Relaxed point defects in Mg6Sb2Te3 (I-4m2)

Each is one defect in a periodic cell, named by the atoms that it adds and removes. Nearby atoms may have rearranged, and its site needn't be the most stable one. Unless it was free, the lattice is the bulk crystal's, which may come from another functional.

One Te vacancy (Mg36Sb12Te17), relaxed in r2SCAN+rVV10:
65
Lattice="9.2167 -4.6084 0 18.4335 4.6084 0 -25.346 6.9125 16.2724" pbc="T T T"
Mg 4.63 -2.28 1.506
Mg 9.19 -2.276 1.53
Mg 4.605 2.305 1.544
Mg 13.859 2.273 1.507
Mg 18.401 2.28 1.526
Mg 9.215 2.299 1.555
Te 2.295 2.309 3.139
Te 11.549 2.296 3.121
Te 20.74 2.305 3.103
Te 6.901 -2.301 3.152
Te 6.904 2.299 3.159
Te 16.118 2.302 3.166
Mg 2.307 -0.013 4.742
Mg 11.543 0.007 4.747
Mg 11.544 4.611 4.726
Mg -2.323 0.008 4.763
Mg 6.895 -0.001 4.757
Mg 6.888 4.597 4.757
Sb 0.007 4.607 6.445
Sb 9.218 4.606 6.435
Sb -4.627 0.024 6.508
Sb -0.001 0 6.463
Sb 4.611 -0.025 6.504
Sb 4.604 4.607 6.514
Mg -9.224 2.298 8.135
Mg 0.006 2.307 8.142
Mg 9.218 2.304 8.124
Mg -2.308 0.005 8.182
Mg 4.604 2.284 8.198
Mg -6.915 4.603 8.185
Mg -2.27 4.588 8.171
Mg 2.284 4.592 8.181
Mg 6.933 4.622 8.171
Mg 11.481 4.628 8.173
Mg 4.606 6.93 8.199
Mg -4.614 2.305 8.256
Sb -2.288 6.91 9.839
Sb 2.285 6.915 9.844
Sb -11.488 2.333 9.882
Sb -6.965 2.335 9.897
Sb -2.26 2.274 9.896
Sb 2.271 2.271 9.889
Mg -16.025 4.605 11.546
Mg -2.411 4.613 11.548
Mg 2.271 4.609 11.546
Mg 6.941 4.605 11.545
Mg -11.084 4.602 11.713
Mg -7.36 4.612 11.719
Te -13.641 4.612 13.039
Te -4.798 4.602 13.039
Te -0.061 4.543 13.097
Te -18.374 4.671 13.095
Te -4.611 9.215 13.098
Mg -9.232 6.658 14.441
Mg -18.413 7.159 14.447
Mg -13.827 6.912 14.632
Mg 0.002 6.912 14.65
Mg -13.795 2.332 14.652
Mg -4.651 6.881 14.653
Te -16.174 6.947 16.172
Te -11.473 6.871 16.16
Te -7.004 6.871 16.179
Te -2.318 6.906 16.218
Te 2.314 6.918 16.232
Te -20.655 6.955 16.166
